Relaxed structures from a DFT study of these cases:
- a single Cu adatom on bare cubic TaN(100), distorted
- a 2-atom Cu cluster on bare cubic TaN(100), distorted
- a 3-atom Cu cluster on bare cubic TaN(100), distorted
- a 4-atom Cu cluster on bare cubic TaN(100), distorted
- a 5-atom Cu cluster on bare cubic TaN(100), distorted
- a 6-atom Cu cluster on bare cubic TaN(100), distorted

They can include metastable forms and reference structures, such as a clean host or a free molecule. Learned potentials proposed many of the starting structures, and made any amorphous part.

A slab (Cu3N48Ta48), relaxed in RPBE with the first 32 atoms held:
99
Lattice="12.4087 0 0 0 12.4087 0 0 0 23.4" pbc="T T F"
N 0 0 2
N 3.102 0 2
N 6.204 0 2
N 9.307 0 2
Ta 1.551 1.551 2
Ta 4.653 1.551 2
Ta 7.755 1.551 2
Ta 10.858 1.551 2
N 0 3.102 2
N 3.102 3.102 2
N 6.204 3.102 2
N 9.307 3.102 2
Ta 1.551 4.653 2
Ta 4.653 4.653 2
Ta 7.755 4.653 2
Ta 10.858 4.653 2
N 0 6.204 2
N 3.102 6.204 2
N 6.204 6.204 2
N 9.307 6.204 2
Ta 1.551 7.755 2
Ta 4.653 7.755 2
Ta 7.755 7.755 2
Ta 10.858 7.755 2
N 0 9.306 2
N 3.102 9.306 2
N 6.204 9.306 2
N 9.307 9.306 2
Ta 1.551 10.858 2
Ta 4.653 10.858 2
Ta 7.755 10.858 2
Ta 10.858 10.858 2
Ta 3.262 9.307 4.133
Ta 2.95 0.005 4.172
N 4.645 1.392 4.191
N 10.845 1.379 4.177
N 1.564 1.717 4.168
N 7.781 1.706 4.152
Ta 3.249 3.103 4.178
Ta 9.461 3.103 4.187
N 1.564 4.49 4.168
N 7.781 4.501 4.153
N 4.645 4.815 4.188
N 10.845 4.827 4.178
Ta 2.95 6.202 4.174
Ta 9.149 6.213 4.182
N 4.64 7.59 4.192
N 10.853 7.595 4.17
N 1.563 7.915 4.155
N 7.757 7.921 4.163
Ta 9.444 9.308 4.202
N 1.564 10.701 4.155
N 7.757 10.695 4.162
N 4.64 11.025 4.193
N 10.854 11.021 4.169
Ta 9.15 12.403 4.181
Ta 0.118 0.002 4.287
Ta 6.12 3.102 4.264
Ta 12.315 3.103 4.279
Ta 0.117 6.206 4.288
Ta 6.311 6.211 4.272
Ta 6.092 9.307 4.305
Ta 12.324 9.308 4.309
Ta 6.309 12.405 4.274
Ta 1.452 1.566 6.325
Ta 7.674 1.607 6.309
Ta 10.935 1.609 6.324
Ta 4.777 1.659 6.343
Ta 4.778 4.55 6.338
Ta 1.453 4.646 6.322
Ta 7.676 4.591 6.31
Ta 10.935 4.606 6.324
Ta 7.703 7.793 6.306
Ta 10.919 7.8 6.312
N 3.078 9.309 6.29
Ta 7.7 10.832 6.306
Ta 10.918 10.816 6.311
N 3.113 0.077 6.382
N 3.115 6.132 6.387
Ta 1.455 7.719 6.383
Ta 4.773 7.85 6.412
Ta 4.776 10.766 6.413
Ta 1.451 10.896 6.382
N 9.292 0.006 6.456
N 3.107 3.105 6.495
N 9.324 3.103 6.545
N 9.292 6.202 6.457
N 9.329 9.311 6.586
N 6.203 0.005 6.673
N 12.343 0.018 6.732
N 6.208 6.204 6.659
N 12.345 6.192 6.74
N 0.016 9.308 6.763
N 0.005 3.107 6.89
N 6.291 9.308 6.882
N 6.256 3.103 6.996
Cu 3.088 6.944 8.43
Cu 3.159 9.338 8.442
Cu 3.08 11.733 8.403

A slab (Cu3N48Ta48, net moment 0.3 μB), relaxed in r2SCAN+rVV10 with the first 32 atoms held:
99
Lattice="12.4087 0 0 0 12.4087 0 0 0 23.4" pbc="T T F"
N 0 0 2
N 3.102 0 2
N 6.204 0 2
N 9.307 0 2
Ta 1.551 1.551 2
Ta 4.653 1.551 2
Ta 7.755 1.551 2
Ta 10.858 1.551 2
N 0 3.102 2
N 3.102 3.102 2
N 6.204 3.102 2
N 9.307 3.102 2
Ta 1.551 4.653 2
Ta 4.653 4.653 2
Ta 7.755 4.653 2
Ta 10.858 4.653 2
N 0 6.204 2
N 3.102 6.204 2
N 6.204 6.204 2
N 9.307 6.204 2
Ta 1.551 7.755 2
Ta 4.653 7.755 2
Ta 7.755 7.755 2
Ta 10.858 7.755 2
N 0 9.306 2
N 3.102 9.306 2
N 6.204 9.306 2
N 9.307 9.306 2
Ta 1.551 10.858 2
Ta 4.653 10.858 2
Ta 7.755 10.858 2
Ta 10.858 10.858 2
Ta 2.898 0.014 4.142
Ta 9.152 0.01 4.119
N 4.62 1.372 4.134
N 1.578 1.759 4.103
Ta 3.307 3.112 4.136
Ta 9.463 3.104 4.112
N 1.575 4.468 4.134
N 10.836 4.834 4.146
N 4.628 4.858 4.107
Ta 2.896 6.214 4.137
Ta 9.142 6.217 4.104
N 4.622 7.568 4.13
N 1.583 7.954 4.109
Ta 3.308 9.311 4.143
Ta 9.461 9.312 4.12
N 1.586 10.681 4.129
N 7.761 10.692 4.143
N 10.85 11.043 4.133
N 4.617 11.051 4.107
Ta 0.125 0.017 4.22
Ta 6.306 0.008 4.249
N 10.839 1.383 4.181
N 7.765 1.729 4.157
Ta 6.077 3.107 4.213
N 7.772 4.493 4.156
Ta 0.124 6.214 4.213
N 10.845 7.595 4.161
N 7.773 7.943 4.175
Ta 6.079 9.302 4.217
Ta 12.288 3.099 4.258
Ta 6.32 6.226 4.257
Ta 12.304 9.312 4.251
Ta 1.492 1.53 6.201
Ta 4.749 1.502 6.226
Ta 1.487 4.642 6.215
Ta 4.724 4.657 6.199
N 9.342 6.238 6.236
Ta 1.45 7.789 6.209
Ta 4.71 7.753 6.218
Ta 1.457 10.816 6.225
Ta 10.969 10.763 6.231
Ta 4.749 10.893 6.213
Ta 7.643 10.948 6.237
Ta 7.63 1.419 6.281
Ta 10.986 1.652 6.304
N 9.268 3.062 6.258
Ta 11.043 4.556 6.28
Ta 7.576 4.755 6.288
Ta 7.621 7.65 6.308
Ta 10.971 7.879 6.291
N 9.31 9.324 6.347
N 9.299 12.4 6.349
N 3.146 3.095 6.388
N 3.058 6.213 6.393
N 3.124 9.315 6.397
N 3.078 12.396 6.405
N 12.381 0.001 6.594
N 6.221 3.092 6.563
N 12.393 6.212 6.56
N 6.228 9.302 6.591
N 0.134 3.078 6.718
N 6.076 6.218 6.735
N 0.055 9.319 6.821
N 6.148 12.388 6.834
Cu 9.354 3.449 8.117
Cu 9.276 5.963 8.115
Cu 9.721 4.714 9.962

A slab (Cu3N48Ta48), relaxed in RPBE with the first 32 atoms held:
99
Lattice="12.4087 0 0 0 12.4087 0 0 0 23.4" pbc="T T F"
N 0 0 2
N 3.102 0 2
N 6.204 0 2
N 9.307 0 2
Ta 1.551 1.551 2
Ta 4.653 1.551 2
Ta 7.755 1.551 2
Ta 10.858 1.551 2
N 0 3.102 2
N 3.102 3.102 2
N 6.204 3.102 2
N 9.307 3.102 2
Ta 1.551 4.653 2
Ta 4.653 4.653 2
Ta 7.755 4.653 2
Ta 10.858 4.653 2
N 0 6.204 2
N 3.102 6.204 2
N 6.204 6.204 2
N 9.307 6.204 2
Ta 1.551 7.755 2
Ta 4.653 7.755 2
Ta 7.755 7.755 2
Ta 10.858 7.755 2
N 0 9.306 2
N 3.102 9.306 2
N 6.204 9.306 2
N 9.307 9.306 2
Ta 1.551 10.858 2
Ta 4.653 10.858 2
Ta 7.755 10.858 2
Ta 10.858 10.858 2
Ta 2.927 0.002 4.194
Ta 9.176 0.004 4.175
N 4.627 1.383 4.158
N 10.845 1.392 4.209
N 1.571 1.727 4.157
N 7.766 1.707 4.202
Ta 3.274 3.105 4.189
Ta 9.443 3.097 4.157
N 1.563 4.479 4.158
N 7.769 4.499 4.196
N 4.642 4.83 4.158
N 10.843 4.809 4.192
Ta 2.929 6.202 4.189
Ta 9.168 6.21 4.153
N 4.634 7.58 4.157
N 10.846 7.599 4.203
N 1.577 7.923 4.158
N 7.766 7.915 4.209
Ta 3.275 9.306 4.193
Ta 9.437 9.301 4.176
N 1.573 10.691 4.157
N 7.761 10.701 4.175
N 4.63 11.026 4.16
N 10.853 11.014 4.173
Ta 0.111 0.008 4.261
Ta 6.296 0.004 4.278
Ta 6.093 3.101 4.259
Ta 12.302 3.091 4.295
Ta 0.111 6.208 4.256
Ta 6.313 6.216 4.3
Ta 6.093 9.3 4.265
Ta 12.316 9.301 4.278
Ta 4.743 1.496 6.305
Ta 1.494 1.565 6.301
Ta 1.492 4.62 6.296
Ta 4.709 4.678 6.294
Ta 4.709 7.749 6.3
Ta 1.461 7.812 6.306
Ta 1.462 10.806 6.313
Ta 10.962 10.772 6.318
Ta 4.742 10.905 6.315
Ta 7.651 10.94 6.319
Ta 7.641 1.435 6.373
Ta 10.976 1.628 6.385
N 9.276 3.075 6.369
Ta 11.025 4.561 6.363
Ta 7.593 4.746 6.372
N 9.341 6.224 6.351
Ta 7.643 7.678 6.39
Ta 10.972 7.87 6.378
N 3.144 3.092 6.502
N 3.06 6.213 6.495
N 3.128 9.316 6.509
N 9.299 9.315 6.451
N 3.076 12.398 6.503
N 9.315 12.402 6.451
N 6.208 3.096 6.662
N 0 6.21 6.656
N 6.217 9.307 6.708
N 12.398 12.406 6.7
N 6.104 6.222 6.849
N 0.098 3.083 6.872
N 0.038 9.323 6.975
N 6.165 12.391 6.97
Cu 9.334 3.4 8.313
Cu 9.287 5.972 8.309
Cu 9.64 4.69 10.249

A slab (Cu4N48Ta48), relaxed in PBEsol with the first 32 atoms held:
100
Lattice="12.4087 0 0 0 12.4087 0 0 0 23.4" pbc="T T F"
N 0 0 2
N 3.102 0 2
N 6.204 0 2
N 9.307 0 2
Ta 1.551 1.551 2
Ta 4.653 1.551 2
Ta 7.755 1.551 2
Ta 10.858 1.551 2
N 0 3.102 2
N 3.102 3.102 2
N 6.204 3.102 2
N 9.307 3.102 2
Ta 1.551 4.653 2
Ta 4.653 4.653 2
Ta 7.755 4.653 2
Ta 10.858 4.653 2
N 0 6.204 2
N 3.102 6.204 2
N 6.204 6.204 2
N 9.307 6.204 2
Ta 1.551 7.755 2
Ta 4.653 7.755 2
Ta 7.755 7.755 2
Ta 10.858 7.755 2
N 0 9.306 2
N 3.102 9.306 2
N 6.204 9.306 2
N 9.307 9.306 2
Ta 1.551 10.858 2
Ta 4.653 10.858 2
Ta 7.755 10.858 2
Ta 10.858 10.858 2
N 4.644 1.379 4.106
N 10.861 1.384 4.109
N 1.568 1.713 4.119
N 7.763 1.724 4.119
Ta 3.253 3.102 4.136
Ta 9.464 3.101 4.143
N 1.567 4.491 4.119
N 7.764 4.479 4.119
N 4.644 4.825 4.106
N 10.86 4.819 4.109
N 4.647 7.591 4.088
N 10.848 7.59 4.12
N 1.554 7.933 4.125
N 7.763 7.918 4.097
Ta 6.047 9.306 4.114
N 1.555 10.679 4.125
N 7.763 10.694 4.097
N 4.647 11.021 4.088
N 10.848 11.024 4.12
Ta 9.17 0.001 4.17
Ta 6.074 3.102 4.177
Ta 12.295 3.102 4.172
Ta 0.121 6.21 4.195
Ta 2.969 6.22 4.176
Ta 6.328 6.215 4.207
Ta 9.17 6.203 4.17
Ta 3.251 9.306 4.175
Ta 9.445 9.306 4.171
Ta 12.272 9.306 4.183
Ta 0.122 12.403 4.195
Ta 2.969 12.392 4.177
Ta 6.327 12.397 4.207
Ta 1.499 1.498 6.214
Ta 7.733 1.524 6.205
Ta 10.909 1.543 6.2
Ta 4.684 1.572 6.192
Ta 4.683 4.632 6.191
Ta 1.498 4.707 6.214
Ta 7.733 4.68 6.204
Ta 10.909 4.663 6.2
Ta 1.49 7.685 6.22
Ta 10.941 7.732 6.216
N 6.249 9.306 6.209
Ta 1.49 10.927 6.219
Ta 10.941 10.88 6.216
Ta 7.696 7.621 6.29
Ta 4.728 7.67 6.286
Ta 4.728 10.942 6.286
Ta 7.696 10.992 6.29
N 3.095 3.102 6.414
N 9.325 3.102 6.425
N 3.065 9.306 6.415
N 9.378 9.306 6.431
N 3.097 0.025 6.476
N 9.329 0.024 6.47
N 0.018 3.102 6.532
N 6.223 3.102 6.529
N 3.096 6.178 6.476
N 9.329 6.181 6.47
N 0.027 9.306 6.536
N 6.186 0.092 6.554
N 6.186 6.112 6.554
N 12.391 0.021 6.651
N 12.392 6.184 6.652
Cu 4.094 9.306 8.233
Cu 8.358 9.307 8.217
Cu 6.231 8.141 8.547
Cu 6.231 10.472 8.547

A slab (Cu4N48Ta48), relaxed in PBEsol with the first 32 atoms held:
100
Lattice="12.4087 0 0 0 12.4087 0 0 0 23.4" pbc="T T F"
N 0 0 2
N 3.102 0 2
N 6.204 0 2
N 9.307 0 2
Ta 1.551 1.551 2
Ta 4.653 1.551 2
Ta 7.755 1.551 2
Ta 10.858 1.551 2
N 0 3.102 2
N 3.102 3.102 2
N 6.204 3.102 2
N 9.307 3.102 2
Ta 1.551 4.653 2
Ta 4.653 4.653 2
Ta 7.755 4.653 2
Ta 10.858 4.653 2
N 0 6.204 2
N 3.102 6.204 2
N 6.204 6.204 2
N 9.307 6.204 2
Ta 1.551 7.755 2
Ta 4.653 7.755 2
Ta 7.755 7.755 2
Ta 10.858 7.755 2
N 0 9.306 2
N 3.102 9.306 2
N 6.204 9.306 2
N 9.307 9.306 2
Ta 1.551 10.858 2
Ta 4.653 10.858 2
Ta 7.755 10.858 2
Ta 10.858 10.858 2
N 4.649 1.388 4.113
N 10.843 1.377 4.114
N 1.557 1.717 4.112
N 7.76 1.721 4.123
Ta 3.247 3.1 4.149
N 1.548 4.48 4.113
N 7.764 4.484 4.115
N 4.642 4.822 4.113
N 10.841 4.814 4.095
Ta 9.125 6.204 4.097
N 4.641 7.586 4.113
N 10.841 7.594 4.095
N 1.548 7.928 4.113
N 7.764 7.925 4.115
Ta 3.247 9.308 4.149
N 1.556 10.691 4.112
N 7.759 10.687 4.123
N 4.65 11.02 4.112
N 10.843 11.031 4.114
Ta 0.116 0 4.191
Ta 2.957 0 4.15
Ta 6.328 0 4.193
Ta 9.156 -0.001 4.157
Ta 6.087 3.112 4.205
Ta 9.461 3.105 4.175
Ta 12.269 3.096 4.196
Ta 0.1 6.204 4.203
Ta 2.952 6.204 4.152
Ta 6.327 6.204 4.21
Ta 6.087 9.296 4.205
Ta 9.461 9.304 4.175
Ta 12.269 9.313 4.196
Ta 1.504 1.514 6.206
Ta 7.685 1.478 6.219
Ta 10.932 1.542 6.212
Ta 4.694 1.56 6.207
Ta 4.666 4.619 6.2
Ta 1.525 4.664 6.198
N 9.323 6.204 6.179
Ta 1.525 7.744 6.198
Ta 4.666 7.79 6.2
Ta 4.694 10.848 6.206
Ta 1.505 10.895 6.206
Ta 7.685 10.93 6.22
Ta 10.932 10.866 6.212
Ta 7.624 4.736 6.298
Ta 10.98 4.653 6.28
Ta 7.625 7.672 6.298
Ta 10.98 7.756 6.279
N 9.307 0 6.44
N 3.101 3.086 6.444
N 9.307 3.058 6.413
N 3.088 6.204 6.447
N 3.101 9.323 6.444
N 9.307 9.35 6.413
N 3.1 0 6.451
N 0.062 6.204 6.537
N 6.066 6.204 6.535
N 0.007 0 6.631
N 6.156 0 6.617
N 0.048 3.08 6.553
N 6.209 3.093 6.551
N 0.048 9.328 6.553
N 6.208 9.316 6.551
Cu 9.345 4.089 8.241
Cu 9.345 8.319 8.241
Cu 8.209 6.204 8.538
Cu 10.541 6.204 8.555

A slab (Cu4N48Ta48), relaxed in PBEsol with the first 32 atoms held:
100
Lattice="12.4087 0 0 0 12.4087 0 0 0 23.4" pbc="T T F"
N 0 0 2
N 3.102 0 2
N 6.204 0 2
N 9.307 0 2
Ta 1.551 1.551 2
Ta 4.653 1.551 2
Ta 7.755 1.551 2
Ta 10.858 1.551 2
N 0 3.102 2
N 3.102 3.102 2
N 6.204 3.102 2
N 9.307 3.102 2
Ta 1.551 4.653 2
Ta 4.653 4.653 2
Ta 7.755 4.653 2
Ta 10.858 4.653 2
N 0 6.204 2
N 3.102 6.204 2
N 6.204 6.204 2
N 9.307 6.204 2
Ta 1.551 7.755 2
Ta 4.653 7.755 2
Ta 7.755 7.755 2
Ta 10.858 7.755 2
N 0 9.306 2
N 3.102 9.306 2
N 6.204 9.306 2
N 9.307 9.306 2
Ta 1.551 10.858 2
Ta 4.653 10.858 2
Ta 7.755 10.858 2
Ta 10.858 10.858 2
Ta 9.157 0.001 4.14
N 4.65 1.38 4.118
N 10.858 1.375 4.113
N 1.569 1.715 4.096
N 7.77 1.724 4.112
Ta 3.284 3.102 4.086
Ta 9.467 3.102 4.139
N 1.569 4.489 4.096
N 7.77 4.48 4.112
N 4.65 4.824 4.118
N 10.858 4.828 4.113
Ta 9.157 6.203 4.14
N 4.649 7.582 4.133
N 10.85 7.583 4.114
N 1.57 7.931 4.121
N 7.772 7.924 4.116
Ta 3.26 9.306 4.135
Ta 9.469 9.306 4.139
N 1.57 10.681 4.121
N 7.772 10.688 4.116
N 4.649 11.03 4.133
N 10.85 11.029 4.114
Ta 2.949 0.006 4.164
Ta 6.322 0.01 4.215
Ta 6.086 3.102 4.218
Ta 12.311 3.102 4.203
Ta 0.131 6.208 4.21
Ta 2.949 6.198 4.164
Ta 6.322 6.194 4.215
Ta 6.091 9.306 4.198
Ta 12.295 9.306 4.194
Ta 0.131 12.405 4.21
Ta 7.73 1.51 6.199
Ta 10.9 1.545 6.195
N 3.082 3.102 6.169
Ta 7.73 4.694 6.199
Ta 10.899 4.659 6.195
Ta 1.465 7.731 6.213
Ta 7.701 7.75 6.205
Ta 4.751 7.83 6.222
Ta 10.921 7.778 6.202
Ta 4.751 10.783 6.222
Ta 10.921 10.835 6.202
Ta 1.465 10.882 6.213
Ta 7.701 10.863 6.205
Ta 1.427 1.529 6.277
Ta 4.785 1.645 6.301
Ta 4.785 4.559 6.301
Ta 1.427 4.675 6.277
N 9.336 3.102 6.412
N 9.302 6.222 6.434
N 3.105 6.255 6.409
N 3.108 9.306 6.391
N 9.322 9.306 6.42
N 3.105 12.358 6.409
N 9.302 12.391 6.434
N 6.354 3.102 6.543
N 12.36 3.102 6.522
N 6.196 6.21 6.565
N 12.355 6.224 6.598
N 0.008 9.306 6.61
N 6.267 9.306 6.643
N 6.196 12.403 6.565
N 12.355 12.389 6.598
Cu 3.083 0.981 8.232
Cu 3.083 5.224 8.231
Cu 1.893 3.102 8.514
Cu 4.226 3.103 8.555

A slab (Cu4N48Ta48), relaxed in PBEsol with the first 32 atoms held:
100
Lattice="12.4087 0 0 0 12.4087 0 0 0 23.4" pbc="T T F"
N 0 0 2
N 3.102 0 2
N 6.204 0 2
N 9.307 0 2
Ta 1.551 1.551 2
Ta 4.653 1.551 2
Ta 7.755 1.551 2
Ta 10.858 1.551 2
N 0 3.102 2
N 3.102 3.102 2
N 6.204 3.102 2
N 9.307 3.102 2
Ta 1.551 4.653 2
Ta 4.653 4.653 2
Ta 7.755 4.653 2
Ta 10.858 4.653 2
N 0 6.204 2
N 3.102 6.204 2
N 6.204 6.204 2
N 9.307 6.204 2
Ta 1.551 7.755 2
Ta 4.653 7.755 2
Ta 7.755 7.755 2
Ta 10.858 7.755 2
N 0 9.306 2
N 3.102 9.306 2
N 6.204 9.306 2
N 9.307 9.306 2
Ta 1.551 10.858 2
Ta 4.653 10.858 2
Ta 7.755 10.858 2
Ta 10.858 10.858 2
N 4.657 1.378 4.112
N 10.873 1.375 4.114
N 1.524 1.716 4.12
N 7.732 1.724 4.126
Ta 6.04 3.102 4.132
Ta 12.241 3.102 4.13
N 1.524 4.488 4.12
N 7.732 4.48 4.126
N 4.657 4.826 4.112
N 10.873 4.828 4.114
Ta 0.149 6.22 4.141
Ta 6.353 6.219 4.141
N 4.649 7.591 4.096
N 10.853 7.588 4.109
N 1.547 7.935 4.118
N 7.752 7.92 4.101
Ta 6.034 9.306 4.097
Ta 12.249 9.306 4.141
N 1.547 10.678 4.118
N 7.752 10.693 4.101
N 4.649 11.021 4.096
N 10.854 11.024 4.109
Ta 0.149 12.393 4.141
Ta 6.353 12.393 4.141
Ta 3.212 3.102 4.194
Ta 9.425 3.102 4.187
Ta 2.99 6.221 4.222
Ta 9.181 6.207 4.22
Ta 3.237 9.306 4.248
Ta 9.404 9.306 4.23
Ta 2.99 12.391 4.222
Ta 9.181 12.405 4.22
Ta 1.616 1.51 6.207
Ta 7.841 1.511 6.209
Ta 10.783 1.55 6.197
Ta 4.564 1.587 6.194
Ta 4.564 4.617 6.194
Ta 1.616 4.694 6.207
Ta 7.841 4.693 6.209
Ta 10.783 4.654 6.197
Ta 1.604 7.689 6.214
Ta 10.824 7.739 6.203
N 6.24 9.306 6.186
Ta 1.605 10.924 6.214
Ta 10.823 10.874 6.203
Ta 7.788 7.64 6.293
Ta 4.624 7.733 6.291
Ta 4.624 10.88 6.291
Ta 7.788 10.972 6.293
N 0.01 0.02 6.437
N 6.193 0.074 6.361
N 6.19 3.102 6.366
N 12.389 3.102 6.376
N 6.193 6.13 6.361
N 0.01 6.184 6.438
N 12.395 9.306 6.392
N 3.125 0.015 6.616
N 9.353 0.012 6.63
N 3.049 3.102 6.595
N 9.287 3.102 6.58
N 3.125 6.189 6.616
N 9.353 6.192 6.63
N 3.014 9.306 6.6
N 9.352 9.306 6.566
Cu 8.313 9.306 8.312
Cu 4.121 9.306 8.359
Cu 6.224 8.122 8.52
Cu 6.224 10.49 8.52

A slab (Cu4N48Ta48), relaxed in PBEsol with the first 32 atoms held:
100
Lattice="12.4087 0 0 0 12.4087 0 0 0 23.4" pbc="T T F"
N 0 0 2
N 3.102 0 2
N 6.204 0 2
N 9.307 0 2
Ta 1.551 1.551 2
Ta 4.653 1.551 2
Ta 7.755 1.551 2
Ta 10.858 1.551 2
N 0 3.102 2
N 3.102 3.102 2
N 6.204 3.102 2
N 9.307 3.102 2
Ta 1.551 4.653 2
Ta 4.653 4.653 2
Ta 7.755 4.653 2
Ta 10.858 4.653 2
N 0 6.204 2
N 3.102 6.204 2
N 6.204 6.204 2
N 9.307 6.204 2
Ta 1.551 7.755 2
Ta 4.653 7.755 2
Ta 7.755 7.755 2
Ta 10.858 7.755 2
N 0 9.306 2
N 3.102 9.306 2
N 6.204 9.306 2
N 9.307 9.306 2
Ta 1.551 10.858 2
Ta 4.653 10.858 2
Ta 7.755 10.858 2
Ta 10.858 10.858 2
Ta 2.949 0.005 4.138
Ta 9.152 0.002 4.134
N 4.644 1.389 4.11
N 10.844 1.379 4.116
N 1.568 1.725 4.121
N 7.757 1.727 4.119
Ta 3.268 3.106 4.142
Ta 9.453 3.106 4.14
N 1.558 4.477 4.116
N 7.763 4.49 4.123
N 4.625 4.826 4.112
N 10.842 4.818 4.131
Ta 2.94 6.203 4.144
Ta 9.139 6.205 4.104
N 4.627 7.583 4.114
N 10.84 7.599 4.131
N 1.565 7.941 4.108
N 7.77 7.924 4.13
Ta 3.275 9.311 4.135
Ta 9.466 9.311 4.128
N 1.575 10.687 4.112
N 7.764 10.688 4.139
N 4.645 11.029 4.113
N 10.838 11.037 4.129
Ta 6.091 3.124 4.208
Ta 12.289 3.101 4.211
Ta 0.102 6.209 4.212
Ta 6.307 6.194 4.206
Ta 6.086 9.3 4.195
Ta 12.288 9.32 4.206
Ta 0.113 12.406 4.201
Ta 6.319 12.406 4.208
Ta 1.471 1.522 6.212
Ta 4.715 1.543 6.201
Ta 7.665 1.484 6.207
Ta 10.933 1.586 6.201
Ta 1.49 4.668 6.2
Ta 4.71 4.661 6.212
N 9.337 6.197 6.228
Ta 1.506 7.731 6.191
Ta 4.701 7.728 6.208
Ta 10.96 10.828 6.229
Ta 1.484 10.902 6.201
Ta 4.721 10.88 6.201
Ta 7.653 10.958 6.242
Ta 10.939 4.574 6.254
Ta 7.663 4.704 6.307
Ta 7.58 7.688 6.266
Ta 11.016 7.784 6.28
N 9.293 9.365 6.285
N 3.082 0.007 6.426
N 9.306 0.006 6.388
N 3.113 3.097 6.389
N 9.299 3.094 6.358
N 3.075 6.195 6.437
N 3.127 9.314 6.373
N 6.194 9.325 6.524
N 12.386 0.006 6.629
N 0.047 3.089 6.629
N 6.211 3.092 6.559
N 0.004 6.186 6.556
N 0.087 9.324 6.583
N 6.153 0.018 6.685
N 6.079 6.184 6.8
Cu 9.383 6.315 8.133
Cu 9.324 8.827 8.128
Cu 7.017 6.152 8.52
Cu 8.413 7.529 9.816

A slab (Cu4N48Ta48, net moment 0.5 μB), relaxed in r2SCAN+rVV10 with the first 32 atoms held:
100
Lattice="12.4087 0 0 0 12.4087 0 0 0 23.4" pbc="T T F"
N 0 0 2
N 3.102 0 2
N 6.204 0 2
N 9.307 0 2
Ta 1.551 1.551 2
Ta 4.653 1.551 2
Ta 7.755 1.551 2
Ta 10.858 1.551 2
N 0 3.102 2
N 3.102 3.102 2
N 6.204 3.102 2
N 9.307 3.102 2
Ta 1.551 4.653 2
Ta 4.653 4.653 2
Ta 7.755 4.653 2
Ta 10.858 4.653 2
N 0 6.204 2
N 3.102 6.204 2
N 6.204 6.204 2
N 9.307 6.204 2
Ta 1.551 7.755 2
Ta 4.653 7.755 2
Ta 7.755 7.755 2
Ta 10.858 7.755 2
N 0 9.306 2
N 3.102 9.306 2
N 6.204 9.306 2
N 9.307 9.306 2
Ta 1.551 10.858 2
Ta 4.653 10.858 2
Ta 7.755 10.858 2
Ta 10.858 10.858 2
Ta 9.149 0.005 4.124
N 4.645 1.379 4.132
N 10.855 1.375 4.143
N 1.576 1.736 4.083
N 7.784 1.741 4.115
Ta 3.315 3.115 4.074
Ta 9.485 3.115 4.131
N 1.573 4.489 4.076
N 7.78 4.483 4.147
N 4.644 4.846 4.147
N 10.861 4.853 4.112
Ta 9.147 6.213 4.127
N 7.783 7.944 4.117
N 1.614 7.951 4.112
Ta 3.302 9.317 4.122
Ta 9.491 9.314 4.11
N 1.606 10.682 4.13
N 7.785 10.684 4.149
N 10.847 11.045 4.133
N 4.645 11.065 4.137
Ta 2.913 0.014 4.175
Ta 6.332 0.017 4.249
Ta 0.149 6.228 4.208
Ta 2.92 6.207 4.174
N 4.644 7.573 4.167
N 10.843 7.586 4.154
Ta 6.085 9.315 4.225
Ta 12.335 9.31 4.218
Ta 0.148 12.406 4.216
Ta 6.083 3.113 4.256
Ta 12.323 3.106 4.251
Ta 6.327 6.198 4.253
Ta 7.702 1.486 6.205
Ta 10.93 1.602 6.22
N 3.086 3.105 6.157
Ta 10.932 4.589 6.204
Ta 7.71 4.697 6.224
Ta 7.683 7.715 6.206
Ta 1.445 7.812 6.223
Ta 4.766 7.833 6.247
Ta 10.984 7.848 6.242
Ta 1.449 10.794 6.235
Ta 4.772 10.771 6.23
Ta 10.99 10.756 6.232
Ta 7.685 10.88 6.225
Ta 1.425 1.572 6.277
Ta 4.803 1.66 6.333
Ta 4.807 4.533 6.342
Ta 1.421 4.635 6.274
N 9.332 3.101 6.408
N 9.312 6.216 6.381
N 3.087 6.26 6.383
N 3.128 9.306 6.415
N 9.328 9.308 6.378
N 3.093 12.359 6.373
N 9.31 12.396 6.381
N 6.384 3.096 6.622
N 6.17 6.201 6.633
N 12.354 6.224 6.571
N 6.169 12.403 6.634
N 12.357 12.388 6.573
N 12.381 3.101 6.673
N 6.295 9.302 6.695
N 0.023 9.305 6.88
Cu 3.044 0.978 8.242
Cu 3.049 5.229 8.237
Cu 1.836 3.105 8.565
Cu 4.157 3.102 8.584
